Relaxed structures from a DFT study of an O vacancy holding one H in amorphous InGaZnO4 (cooled at 270 K/ps)

They can include metastable forms and reference structures, such as a clean host or a free molecule. Learned potentials proposed many of the starting structures, and made any amorphous part.

A periodic cell (24 Ga, 1 H, 24 In, 95 O and 24 Zn atoms, charge -1), relaxed in HSE06:
168
Lattice="12.9061 0 0 0 12.9061 0 0 0 12.9061" pbc="T T T"
In 8.461 7 0.08
Zn 2.901 3.277 0.275
O 2.78 7.089 0.313
Zn 5.676 3.167 0.38
O 4.251 1.765 0.594
O 6.232 12.047 0.599
O 10.717 4.037 0.724
Zn 5.35 6.113 0.81
Ga 10.588 10.356 0.76
O 11.23 12.035 0.903
O 7.339 2.736 1.131
In 1.316 5.98 1.205
O 12.251 6.264 1.22
Zn 10.533 2.239 1.286
O 8.804 10.305 1.281
O 11.567 9.05 1.494
Zn 0.881 2.169 1.64
O 1.544 10.079 1.641
In 3.245 8.531 1.756
O 1.931 4.087 1.87
O 4.022 12.293 2.102
O 9.588 0.823 2.233
O 4.966 7.328 2.158
Zn 11.138 5.097 2.292
O 8.151 7.55 2.282
Zn 7.782 1.419 2.397
O 12.131 1.663 2.41
Ga 4.222 1.356 2.461
Zn 5.951 11.913 2.546
In 1.974 12.018 2.489
Ga 11.223 12.887 2.638
O 2.279 1.252 2.71
Ga 8.14 9.336 2.686
O 1.55 7.504 2.865
In 0.082 9.036 2.964
O 6.475 10.094 3.021
O 4.383 3.162 3.091
O 12.764 11.757 3.114
O 5.93 0.841 3.265
O 9.451 4.857 3.314
Ga 2.895 4.186 3.531
Ga 8.23 6.205 3.547
O 6.584 5.356 3.575
Ga 5.183 6.504 3.819
O 3.581 9.103 3.796
Zn 6.099 3.518 3.922
O 12.297 4.804 3.856
O 11.617 7.68 3.959
O 9.35 9.772 4.033
O 7.82 2.471 4.088
O 3.511 5.838 4.2
Ga 5.322 9.377 4.258
Ga 9.179 3.579 4.641
O 2.161 12.205 4.59
Zn 2.053 1.413 4.746
O 1.817 3.339 4.694
O 10.636 12.372 4.659
In 12.62 3.082 4.947
Ga 12.297 6.262 4.909
In 2.369 7.72 4.934
O 5.926 7.795 4.926
Ga 10.189 8.336 4.886
O 7.584 12.251 4.91
O 8.865 7.079 5.054
O 0.753 9.31 5.059
Ga 9.168 11.305 5.114
In 12.903 12.139 5.127
Ga 6.904 1.176 5.239
O 10.626 2.628 5.161
O 0.243 1.185 5.696
O 5.2 10.473 5.726
O 5.863 2.788 5.763
O 0.976 6.401 5.877
Zn 10.139 0.985 5.955
In 3.652 12.131 5.978
O 8.53 4.502 6.107
O 5.522 0.167 6.261
O 11.196 6.287 6.398
O 10.944 9.181 6.372
Ga 6.667 11.463 6.461
O 2.826 1.176 6.626
O 8.204 1.429 6.609
Zn 6.896 7.288 6.596
O 8.355 10.524 6.63
Ga 12.776 9.609 6.654
Zn 4.57 1.935 6.826
O 5.863 5.67 6.789
Ga 9.438 5.915 6.794
O 0.235 3.634 6.976
Zn 6.805 4.023 6.977
O 3.212 7.891 6.997
O 12.748 11.402 7.019
Ga 1.242 5.142 7.224
O 2.85 10.904 7.333
O 2.986 4.802 7.611
O 8.567 7.334 7.615
O 10.102 12.734 7.565
In 4.435 9.596 7.669
In 1.156 1.724 7.827
In 9.502 9.238 7.93
In 4.384 6.346 7.977
Zn 11.976 7.134 7.962
Ga 8.671 0.753 8.234
O 5.892 11.046 8.154
O 5.715 8.045 8.268
O 0.329 8.779 8.257
Zn 11.843 3.832 8.542
O 10.052 4.928 8.503
O 12.124 1.716 8.566
O 4.58 2.387 8.677
O 0.099 5.629 8.665
Zn 2.142 8.303 8.722
In 11.868 12.511 8.672
O 7.129 3.797 8.949
Ga 3.459 3.752 9.084
Zn 2.255 11.29 9.114
O 10.823 8.015 9.225
O 7.244 0.242 9.294
O 9.425 2.014 9.325
Ga 8.906 3.738 9.326
O 10.948 10.697 9.317
O 1.21 12.842 9.329
O 1.888 2.948 9.49
O 8.381 9.615 9.637
O 3.286 9.701 9.599
Ga 6.09 11.746 9.814
In 6.022 1.793 9.948
O 4.573 5.059 9.871
Zn 9.758 6.532 9.88
O 2.345 6.805 9.86
In 6.76 8.337 10.062
In 12.29 9.384 10.311
O 7.906 6.667 10.448
Zn 10.997 1.788 10.462
In 0.433 6.223 10.649
Ga 9.618 10.526 10.61
O 11.915 3.513 10.656
O 4.992 0.025 10.773
In 6.618 5.031 10.8
O 11.731 0.039 10.918
O 6.048 10.258 10.917
Zn 0.887 3.276 11.125
O 9.027 4.212 11.14
O 11.229 6.033 11.223
O 5.136 7.493 11.233
Zn 4.247 9.217 11.227
O 0.843 10.714 11.193
In 0.829 0.106 11.438
O 6.481 3.009 11.466
In 3.487 6.133 11.474
O 8.774 11.763 11.613
O 0.081 7.997 11.652
Ga 10.758 4.364 11.858
O 1.55 4.974 11.926
O 10.662 9.667 11.894
O 9.976 1.82 12.269
Zn 8.308 2.787 12.414
Zn 10.201 12.861 12.388
H 7.408 8.741 12.538
O 1.267 2.019 12.555
Ga 1.84 10.432 12.705
In 7.338 10.613 12.657
O 6.932 5.636 12.832
O 2.215 12.293 12.846
In 4.358 12.622 12.81
O 4.334 4.608 12.854
In 11.239 7.539 12.859
O 3.575 9.842 12.889

A periodic cell (24 Ga, 24 In, 96 O and 24 Zn atoms), relaxed in r2SCAN:
168
Lattice="12.9061 0 0 0 12.9061 0 0 0 12.9061" pbc="T T T"
In 11.673 7.698 0.006
O 3.611 9.819 0.019
O 4.484 4.645 0.105
Zn 2.939 3.463 0.293
Zn 5.712 3.076 0.4
O 2.616 7.089 0.369
O 4.149 1.821 0.577
O 6.274 12.205 0.644
Ga 10.609 10.4 0.742
O 10.545 4.024 0.813
O 11.341 12.058 0.892
Zn 5.552 5.973 1.043
O 7.386 2.657 1.128
O 12.302 6.112 1.12
Zn 10.563 2.222 1.322
O 8.846 10.416 1.303
In 1.348 5.985 1.55
O 11.603 9.096 1.537
Zn 0.868 2.099 1.613
O 1.582 10.062 1.67
In 3.3 8.515 1.765
O 1.938 4.032 1.934
O 8.344 7.514 2.105
O 4.047 12.298 2.086
O 9.622 0.778 2.194
O 5.017 7.312 2.206
Zn 11.14 5.065 2.298
Zn 7.797 1.328 2.382
Ga 4.204 1.357 2.451
In 2.005 12.01 2.487
O 12.162 1.672 2.612
Ga 8.18 9.311 2.592
Zn 5.977 11.91 2.589
O 2.258 1.244 2.726
Ga 11.239 12.849 2.686
O 6.492 10.031 2.944
O 1.528 7.559 2.979
O 4.416 3.151 3.092
In 0.113 9.2 3.064
O 12.77 11.632 3.161
O 5.912 0.855 3.27
O 9.489 4.848 3.353
Ga 8.267 6.202 3.45
O 6.6 5.366 3.466
Ga 2.937 4.132 3.591
O 12.405 4.809 3.763
O 3.623 9.091 3.811
Zn 6.147 3.507 3.875
Ga 5.196 6.49 3.893
O 11.675 7.696 3.928
O 9.351 9.749 3.984
O 7.83 2.44 4.051
O 3.518 5.812 4.213
Ga 5.38 9.353 4.255
Ga 9.158 3.554 4.649
O 2.172 12.205 4.598
O 10.636 12.358 4.624
Zn 2.051 1.374 4.793
In 12.611 2.983 4.784
O 1.843 3.301 4.752
Ga 10.226 8.34 4.83
O 7.52 12.216 4.768
Ga 12.337 6.246 4.864
O 8.896 7.079 4.971
In 2.405 7.751 5.003
O 5.973 7.774 4.982
Ga 9.121 11.319 5
O 0.793 9.377 5.127
Ga 6.882 1.162 5.196
O 10.621 2.647 5.196
In 0.043 12.067 5.188
O 5.866 2.806 5.738
O 5.223 10.464 5.71
O 0.194 1.131 5.775
O 1.005 6.375 5.839
Zn 10.172 0.962 5.926
In 3.687 12.131 5.986
O 8.448 4.5 6.074
O 5.544 0.188 6.261
O 11.199 6.23 6.334
O 10.952 9.156 6.344
Ga 6.667 11.485 6.449
O 8.229 1.31 6.548
Ga 9.396 5.954 6.599
O 8.378 10.615 6.589
O 2.809 1.158 6.661
Ga 12.77 9.576 6.7
Zn 4.524 2.003 6.782
Zn 6.782 7.301 6.775
O 0.196 3.583 6.871
O 5.768 5.682 6.906
Zn 6.734 4.048 6.995
O 3.201 7.881 7.041
Ga 1.293 5.037 7.095
O 12.741 11.361 7.099
O 2.829 10.878 7.296
O 2.998 4.71 7.635
O 8.584 7.321 7.584
O 10.204 12.797 7.578
In 4.427 9.576 7.686
In 1.088 1.751 7.85
Zn 11.947 7.033 7.95
In 9.518 9.318 7.883
O 5.855 11.06 8.132
Ga 8.693 0.726 8.221
In 4.302 6.332 8.188
O 0.313 8.694 8.266
Zn 11.795 3.915 8.401
O 5.69 8.05 8.396
O 10.031 4.934 8.458
O 0.168 5.582 8.548
O 4.548 2.359 8.655
Zn 2.12 8.273 8.772
In 11.848 12.467 8.758
O 12.125 1.987 8.886
O 7.127 3.717 8.932
Zn 2.205 11.312 9.037
Ga 3.423 3.689 9.162
O 10.784 7.908 9.202
O 7.262 0.208 9.265
O 9.401 1.987 9.347
Ga 8.92 3.722 9.305
O 10.901 10.595 9.321
O 1.095 12.802 9.333
O 1.821 2.918 9.531
Zn 9.409 6.636 9.509
O 8.339 9.633 9.534
O 3.195 9.727 9.615
O 2.549 6.722 9.803
Ga 6.041 11.778 9.789
In 6.063 1.808 9.874
O 4.575 4.949 9.987
In 6.75 8.417 10.249
In 12.289 9.264 10.22
O 7.757 6.573 10.405
Zn 10.987 1.86 10.506
In 0.698 5.861 10.539
O 4.968 0.09 10.74
Ga 9.576 10.335 10.674
In 6.588 4.909 10.826
O 12.064 4.31 10.905
O 11.633 12.89 10.869
O 5.943 10.376 10.966
O 9.052 4.165 11.12
Zn 0.777 3.123 11.174
Zn 4.205 9.254 11.208
O 5.099 7.539 11.347
O 0.099 7.662 11.33
O 0.735 10.589 11.314
O 6.521 2.908 11.497
In 0.698 12.883 11.507
In 3.585 6.128 11.631
O 8.877 11.717 11.611
O 1.907 4.683 11.867
O 10.757 9.55 11.933
Ga 10.62 4.668 12.025
O 10.184 6.496 12.126
O 7.792 8.824 12.138
O 10.098 1.834 12.26
Zn 8.379 2.764 12.426
Zn 10.232 12.853 12.374
O 0.843 1.841 12.571
Ga 1.884 10.412 12.733
In 7.332 10.75 12.671
In 8.293 6.999 12.799
O 2.231 12.268 12.831
In 4.372 12.67 12.773
O 7.014 5.452 12.89

A periodic cell (24 Ga, 1 H, 24 In, 95 O and 24 Zn atoms, charge +1), relaxed in r2SCAN:
168
Lattice="12.9061 0 0 0 12.9061 0 0 0 12.9061" pbc="T T T"
Zn 2.911 3.139 0.111
In 7.294 11.345 0.097
O 2.613 7.139 0.234
Zn 5.885 6.993 0.338
H 5.546 11.053 0.27
Zn 5.613 3.07 0.397
O 4.28 1.623 0.632
O 10.067 4.335 0.81
Ga 10.489 10.361 0.759
O 12.138 6.126 0.996
O 8.664 10.029 1.011
O 10.994 12.07 1.013
O 7.417 2.95 1.127
In 1.251 5.948 1.181
Zn 10.609 2.477 1.335
In 8.038 4.917 1.505
O 11.492 9.03 1.472
O 6.939 12.837 1.503
Zn 0.919 2.211 1.566
O 1.471 10.057 1.601
O 1.903 4.037 1.725
In 3.179 8.555 1.673
O 5.007 7.489 1.867
O 4.065 12.159 2.022
Zn 7.897 1.372 2.264
Zn 10.982 5.314 2.338
O 8.176 7.353 2.365
In 1.957 11.997 2.42
Ga 4.116 1.212 2.524
O 9.756 1.189 2.462
O 12.202 1.876 2.495
Ga 8.109 9.167 2.542
O 2.212 1.205 2.647
Ga 11.221 0.079 2.712
O 1.491 7.5 2.814
O 4.369 3.074 2.975
In 0.055 9.069 2.951
O 6.519 10.033 2.952
Zn 6.066 11.979 3.025
O 12.746 11.825 3.071
O 6.526 5.197 3.242
O 9.181 4.924 3.312
Ga 2.87 4.109 3.367
Ga 5.1 6.423 3.36
O 12.236 4.842 3.706
O 3.702 8.944 3.768
O 3.498 5.785 3.93
O 11.625 7.649 3.894
O 9.353 9.771 3.867
O 5.112 0.537 4.046
O 7.607 2.348 4.009
Zn 5.925 3.462 4.003
Ga 7.829 6.46 3.984
Ga 5.48 9.172 4.201
O 1.759 3.321 4.546
O 6.16 7.474 4.511
O 2.183 12.182 4.521
In 12.538 2.982 4.614
Ga 8.984 3.51 4.586
O 10.616 12.387 4.591
Zn 2.022 1.4 4.714
Ga 10.23 8.407 4.801
O 7.499 12.237 4.762
Ga 12.328 6.231 4.857
In 2.4 7.707 4.877
Ga 9.124 11.33 4.928
O 0.762 9.38 5.002
In 0.103 12.068 5.125
O 10.526 2.742 5.158
O 9.01 7.124 5.189
Ga 6.828 1.131 5.378
O 0.151 1.164 5.635
In 3.93 12.249 5.639
O 5.404 10.333 5.651
O 5.793 2.772 5.839
O 1.036 6.363 5.765
Zn 10.195 1.01 5.879
O 8.305 4.628 5.926
O 10.995 9.161 6.325
O 11.286 6.136 6.373
O 2.798 1.194 6.547
Ga 6.757 11.379 6.535
O 5.717 0.096 6.611
O 8.263 1.455 6.583
Ga 12.804 9.605 6.621
O 8.489 10.604 6.56
O 0.204 3.609 6.747
Ga 9.482 5.871 6.673
Zn 4.484 1.955 6.906
O 3.201 7.927 6.93
Zn 6.727 3.999 7.017
Ga 1.264 5.057 7.069
O 5.792 5.661 7.053
O 3.107 11.069 7.109
O 12.804 11.39 7.062
In 4.496 9.59 7.548
O 10.197 12.809 7.5
O 2.962 4.685 7.616
In 1.119 1.804 7.736
Zn 7.02 6.861 7.747
O 8.842 7.284 7.754
Zn 11.956 7.094 7.913
In 9.588 9.349 7.916
Zn 11.709 3.819 8.123
In 4.181 6.351 8.131
Ga 8.729 0.737 8.217
O 0.367 8.756 8.207
O 6.123 10.765 8.217
O 9.999 4.745 8.292
O 0.135 5.583 8.541
O 5.542 8.015 8.505
O 12.11 1.907 8.636
Zn 2.192 8.456 8.687
In 11.866 12.598 8.69
O 4.431 2.243 8.785
Zn 2.345 11.489 8.76
O 7.083 3.523 8.904
Ga 8.889 3.641 9.235
Ga 3.402 3.689 9.18
O 10.911 8.041 9.188
O 1.174 12.882 9.222
O 7.321 0.114 9.258
O 10.828 10.782 9.337
O 9.425 1.918 9.452
O 1.764 2.974 9.513
O 3.283 9.881 9.506
O 2.643 6.893 9.746
O 8.487 9.377 9.739
Zn 9.454 6.864 9.814
Ga 6.188 11.615 9.824
In 6.045 1.667 9.861
O 7.506 6.475 9.892
O 4.56 4.966 9.954
In 6.696 8.361 10.233
In 12.287 9.422 10.163
In 0.724 6.204 10.395
Zn 11.102 2.063 10.491
Ga 9.545 10.5 10.7
In 6.629 4.811 10.816
O 5.125 12.802 10.841
O 11.76 0.218 10.888
O 11.764 3.901 10.92
O 8.84 4.149 11.038
Zn 0.719 3.357 11.123
Zn 4.204 9.356 11.143
O 6.176 10.218 11.052
O 0.669 10.753 11.206
In 0.883 0.16 11.348
O 0.104 7.878 11.372
O 6.503 2.757 11.517
O 5.136 7.603 11.542
In 3.565 6.042 11.615
O 10.246 6.491 11.577
O 8.821 11.862 11.671
O 1.578 5.003 11.829
Ga 10.414 4.703 11.906
O 10.695 9.65 11.905
Zn 8.309 2.548 12.24
Zn 10.363 0.041 12.313
O 10.089 1.917 12.395
O 1.252 2.048 12.476
O 4.315 4.405 12.739
In 11.431 7.688 12.746
Ga 1.725 10.445 12.65
O 7.056 5.644 12.764
O 3.448 9.856 12.796
O 2.137 12.299 12.843
In 4.309 12.506 12.832

A periodic cell (24 Ga, 1 H, 24 In, 95 O and 24 Zn atoms, charge +1), relaxed in HSE06:
168
Lattice="12.9061 0 0 0 12.9061 0 0 0 12.9061" pbc="T T T"
Zn 2.911 3.128 0.11
In 7.323 11.37 0.134
O 2.614 7.113 0.23
H 5.567 11.083 0.211
Zn 5.903 6.996 0.333
Zn 5.615 3.074 0.371
O 4.29 1.624 0.639
O 10.068 4.333 0.804
Ga 10.495 10.344 0.765
O 12.155 6.129 0.996
O 8.669 10.041 1.038
O 10.998 12.05 1.015
O 7.418 2.936 1.118
In 1.257 5.933 1.162
Zn 10.611 2.465 1.316
In 8.036 4.888 1.502
O 11.515 9.02 1.464
O 6.943 12.829 1.533
Zn 0.92 2.198 1.564
O 1.47 10.073 1.62
O 1.903 4.035 1.717
In 3.175 8.531 1.664
O 4.996 7.467 1.856
O 4.05 12.156 1.999
Zn 7.902 1.376 2.276
Zn 10.985 5.312 2.33
O 9.759 1.172 2.44
O 8.166 7.369 2.364
Ga 4.104 1.202 2.523
O 12.194 1.884 2.477
In 1.966 11.98 2.459
O 2.207 1.183 2.644
Ga 8.103 9.176 2.562
Ga 11.224 0.084 2.703
O 1.501 7.488 2.795
In 0.067 9.03 2.946
O 4.354 3.056 2.995
O 6.508 10.027 2.965
Zn 6.043 11.97 3.032
O 12.749 11.867 3.086
O 6.523 5.193 3.24
O 9.163 4.917 3.299
Ga 2.863 4.104 3.361
Ga 5.097 6.416 3.353
O 12.203 4.844 3.728
O 3.701 8.913 3.761
O 3.5 5.774 3.921
O 11.622 7.653 3.902
O 9.34 9.764 3.892
O 5.075 0.513 4.047
O 7.606 2.343 4.022
Zn 5.916 3.454 4.009
Ga 7.826 6.463 3.965
Ga 5.471 9.159 4.207
O 1.732 3.318 4.515
O 6.157 7.465 4.499
O 2.171 12.181 4.542
In 12.526 2.99 4.617
Ga 8.98 3.516 4.588
O 10.601 12.387 4.595
Zn 2.014 1.409 4.719
Ga 10.224 8.398 4.813
O 7.495 12.232 4.788
Ga 12.324 6.236 4.866
In 2.399 7.702 4.876
Ga 9.122 11.325 4.945
O 0.76 9.336 4.995
O 10.519 2.734 5.139
In 0.079 12.106 5.125
O 9.008 7.107 5.178
Ga 6.837 1.132 5.397
O 0.147 1.185 5.633
In 3.919 12.256 5.644
O 5.401 10.32 5.653
O 5.798 2.764 5.847
O 1.041 6.357 5.754
Zn 10.182 1.007 5.883
O 8.318 4.62 5.938
O 10.989 9.16 6.331
O 11.284 6.16 6.377
Ga 6.75 11.376 6.527
O 5.705 0.095 6.601
O 2.789 1.208 6.554
O 8.264 1.438 6.596
Ga 12.799 9.608 6.606
O 8.488 10.606 6.578
Ga 9.486 5.87 6.678
O 0.217 3.62 6.755
Zn 4.495 1.929 6.918
O 3.212 7.937 6.927
Zn 6.724 4.01 7.017
O 12.785 11.392 7.033
Ga 1.263 5.072 7.077
O 5.794 5.671 7.072
O 3.127 11.082 7.115
O 10.202 12.819 7.523
O 2.961 4.717 7.627
In 4.498 9.603 7.551
In 1.123 1.817 7.739
Zn 7.02 6.883 7.748
O 8.845 7.287 7.746
Zn 11.95 7.104 7.926
In 9.587 9.347 7.92
Zn 11.716 3.808 8.124
In 4.187 6.367 8.131
Ga 8.732 0.737 8.232
O 0.363 8.779 8.204
O 6.113 10.789 8.213
O 10.011 4.73 8.275
O 0.151 5.61 8.549
O 5.543 8.031 8.498
O 12.127 1.896 8.634
Zn 2.193 8.463 8.665
In 11.871 12.598 8.692
O 4.454 2.267 8.787
Zn 2.361 11.494 8.767
O 7.095 3.541 8.908
Ga 3.414 3.705 9.169
Ga 8.896 3.651 9.229
O 10.905 8.061 9.191
O 1.167 12.87 9.223
O 7.316 0.128 9.27
O 9.426 1.931 9.446
O 10.831 10.785 9.353
O 1.784 2.975 9.497
O 3.28 9.883 9.501
O 2.667 6.914 9.746
O 8.49 9.361 9.747
Zn 9.444 6.914 9.85
Ga 6.175 11.628 9.825
In 6.047 1.677 9.864
O 7.505 6.5 9.911
O 4.567 4.977 9.954
In 6.678 8.373 10.225
In 12.285 9.429 10.164
In 0.766 6.232 10.383
Zn 11.091 2.053 10.498
Ga 9.547 10.483 10.707
In 6.643 4.822 10.803
O 5.118 12.82 10.835
O 11.773 0.217 10.885
O 11.761 3.879 10.932
O 8.849 4.159 11.03
O 6.147 10.215 11.024
Zn 0.729 3.361 11.109
Zn 4.198 9.358 11.15
O 0.65 10.74 11.233
In 0.886 0.151 11.336
O 0.09 7.874 11.351
O 6.509 2.776 11.497
O 5.144 7.598 11.543
In 3.579 6.037 11.614
O 10.255 6.492 11.594
O 8.823 11.841 11.681
O 1.584 5.01 11.798
Ga 10.421 4.703 11.901
O 10.684 9.632 11.916
Zn 8.312 2.563 12.229
Zn 10.377 0.023 12.312
O 10.077 1.895 12.39
O 1.253 2.039 12.462
O 4.304 4.399 12.726
In 11.45 7.681 12.743
Ga 1.726 10.455 12.665
O 7.048 5.614 12.776
O 3.423 9.815 12.806
O 2.168 12.297 12.784
In 4.31 12.53 12.823

A periodic cell (24 Ga, 1 H, 24 In, 95 O and 24 Zn atoms, charge +1), relaxed in r2SCAN:
168
Lattice="12.9061 0 0 0 12.9061 0 0 0 12.9061" pbc="T T T"
Zn 2.808 3.033 0.151
O 2.568 7.156 0.255
Zn 5.547 3.009 0.36
O 4.23 1.567 0.569
Zn 7.019 7.64 0.641
O 6.274 11.995 0.625
Ga 10.704 10.422 0.735
O 10.061 4.207 0.839
O 11.326 12.121 0.848
O 12.118 6.073 0.993
O 7.352 2.766 1.087
Zn 10.47 2.304 1.292
In 1.232 5.971 1.273
O 8.961 10.418 1.319
O 11.651 9.042 1.432
In 8.01 4.702 1.479
O 5.166 7.539 1.542
Zn 0.802 2.205 1.64
In 3.258 8.557 1.643
O 1.578 10.057 1.629
O 1.814 4.015 1.77
O 9.53 0.839 2.189
O 4.013 12.203 2.179
Zn 10.985 5.269 2.327
O 8.22 7.628 2.309
Ga 4.191 1.24 2.434
Zn 7.719 1.318 2.409
O 12.036 1.758 2.441
In 1.914 12.047 2.423
Ga 11.171 0.004 2.62
Zn 5.959 11.846 2.562
O 2.21 1.252 2.663
Ga 8.318 9.438 2.697
O 1.503 7.509 2.847
O 4.345 3.04 3.033
In 0.12 9.135 2.997
O 6.573 5.237 3.094
Ga 5.142 6.48 3.056
O 6.625 10.104 3.064
O 12.705 11.696 3.093
O 5.963 0.8 3.235
O 9.184 5.055 3.274
Ga 2.87 4.119 3.351
O 12.241 4.873 3.735
O 3.571 5.817 3.732
O 3.787 8.876 3.705
Zn 5.963 3.537 3.933
Ga 7.862 6.574 3.855
O 11.666 7.71 3.912
O 7.745 2.546 4.018
O 9.508 9.871 4.058
Ga 5.534 9.171 4.216
O 6.177 7.447 4.339
O 2.098 12.223 4.542
O 1.801 3.381 4.615
Ga 9.046 3.692 4.623
O 10.648 12.51 4.616
Zn 2.015 1.44 4.717
In 12.58 3.111 4.798
Ga 12.371 6.293 4.856
In 2.473 7.68 4.869
Ga 10.303 8.419 4.896
O 7.63 12.291 4.929
O 0.863 9.317 5.048
O 10.547 2.819 5.13
O 9.008 7.17 5.149
Ga 9.238 11.396 5.146
In 12.865 12.184 5.115
Ga 6.887 1.193 5.224
O 0.162 1.245 5.656
O 5.799 2.812 5.748
O 5.355 10.265 5.69
O 1.084 6.351 5.765
In 3.666 12.104 5.841
Zn 10.134 1.138 5.896
O 8.348 4.671 6.018
O 5.502 0.136 6.186
O 11.293 6.197 6.366
O 11.07 9.167 6.408
Ga 6.702 11.423 6.422
O 2.763 1.154 6.578
O 8.189 1.537 6.589
Ga 12.896 9.66 6.63
Ga 9.484 5.954 6.682
O 8.451 10.58 6.65
Zn 4.479 1.949 6.777
O 0.211 3.653 6.864
Zn 6.701 4.02 7.007
O 3.28 7.878 6.952
O 12.784 11.45 7.034
Ga 1.286 5.103 7.124
O 5.834 5.721 7.146
O 2.898 10.841 7.182
O 10.147 12.84 7.457
In 4.522 9.553 7.639
O 2.981 4.736 7.663
In 1.124 1.8 7.81
O 8.848 7.321 7.769
Zn 7.027 6.909 7.933
Zn 11.961 7.164 7.911
In 9.592 9.346 7.953
O 5.935 11.03 8.11
Ga 8.678 0.777 8.196
O 0.376 8.791 8.227
Zn 11.754 3.895 8.335
In 4.233 6.363 8.251
O 10.014 4.866 8.424
O 0.137 5.648 8.577
Zn 2.184 8.378 8.636
O 12.102 1.911 8.661
O 4.44 2.309 8.651
O 5.575 8.07 8.737
In 11.829 12.614 8.678
O 7.069 3.574 8.908
Zn 2.244 11.42 8.869
O 7.269 0.201 9.244
Ga 3.412 3.704 9.186
Ga 8.864 3.683 9.244
O 10.913 8.037 9.244
O 10.877 10.763 9.305
O 1.141 12.877 9.271
O 9.42 1.961 9.395
O 3.188 9.833 9.508
O 1.781 2.983 9.553
O 8.425 9.489 9.709
In 5.979 1.751 9.83
Zn 9.551 6.72 9.784
O 2.669 6.883 9.79
Ga 6.1 11.727 9.785
O 7.551 6.5 9.969
O 4.573 4.939 10.055
In 12.317 9.421 10.192
In 0.755 6.23 10.436
Zn 11.053 1.997 10.506
In 6.816 8.376 10.512
Ga 9.601 10.499 10.665
O 4.969 12.892 10.722
O 11.687 0.15 10.865
O 11.727 3.852 10.881
In 6.675 4.88 10.946
O 5.956 10.291 10.941
Zn 0.69 3.341 11.145
O 8.813 4.12 11.081
Zn 4.112 9.381 11.079
O 0.721 10.742 11.246
In 0.788 0.118 11.428
O 0.124 7.888 11.406
O 6.453 2.808 11.504
O 10.275 6.427 11.606
O 4.96 7.591 11.591
In 3.533 5.926 11.732
O 8.757 11.719 11.677
Ga 10.408 4.638 11.938
O 1.537 4.983 11.864
O 10.724 9.624 11.901
Zn 8.239 2.426 12.163
O 10.012 1.836 12.323
Zn 10.211 12.852 12.316
O 1.132 2.024 12.524
H 5.05 7.674 12.567
Ga 1.787 10.478 12.697
In 11.44 7.665 12.757
O 3.576 9.992 12.804
In 7.332 10.427 12.77
In 4.377 12.427 12.775
O 4.208 4.316 12.862
O 7.102 5.776 12.889
O 2.144 12.327 12.903
